Relaxed point defects in PbY7Ga16 (P6/mmm)

Each is one defect in a periodic cell, named by the atoms that it adds and removes. Nearby atoms may have rearranged, and its site needn't be the most stable one. Unless it was free, the lattice is the bulk crystal's, which may come from another functional.

Y in place of one Pb atom (Ga32PbY15), relaxed in r2SCAN:
48
Lattice="-6.2637 3.6163 -8.2704 2.0879 -10.849 0 4.1758 -21.698 16.5408" pbc="T T T"
Ga -4.174 -2.41 -6.243
Ga -4.177 -4.803 -6.083
Y -2.088 -3.616 -4.135
Y -4.182 -0.01 -4.135
Ga -0.015 -9.635 -2.16
Ga -2.104 -1.214 -2.188
Ga -2.089 -6.028 -2.07
Ga -4.176 -4.823 -2.07
Ga -2.088 -13.262 -2.027
Ga -2.086 -8.439 -2.041
Y -2.115 -10.849 0
Y -0.014 -7.209 0
Y -2.101 -3.639 0
Pb 0 0 0
Ga -2.088 -13.262 2.027
Ga -2.086 -8.439 2.041
Ga -0.002 -4.823 2.027
Ga -0.001 -16.877 2.07
Ga -2.088 -15.672 2.07
Ga 2.089 -13.278 2.188
Ga -0.016 -12.063 2.188
Ga -0.015 -9.635 2.16
Y 0 -14.465 4.135
Y -2.094 -10.859 4.135
Y 2.088 -10.849 4.147
Y 0.006 -7.223 4.135
Ga 0.015 -19.296 6.11
Ga 0.016 -16.868 6.083
Ga -2.089 -15.652 6.083
Ga 0.002 -24.108 6.243
Ga 2.086 -20.492 6.229
Ga 2.088 -15.669 6.243
Ga 2.088 -13.259 6.2
Ga 0.001 -12.054 6.2
Y 0.014 -21.722 8.27
Y 2.115 -18.081 8.27
Y 0.013 -14.443 8.27
Y 2.088 -10.849 8.27
Ga 4.176 -24.108 10.341
Ga 2.089 -22.903 10.341
Ga 2.086 -20.492 10.312
Ga 2.088 -15.669 10.298
Ga 0.015 -19.296 10.43
Ga 2.104 -27.717 10.458
Y 4.176 -21.698 12.394
Y 2.094 -18.072 12.406
Ga 4.177 -24.127 14.353
Ga 4.174 -26.521 14.513
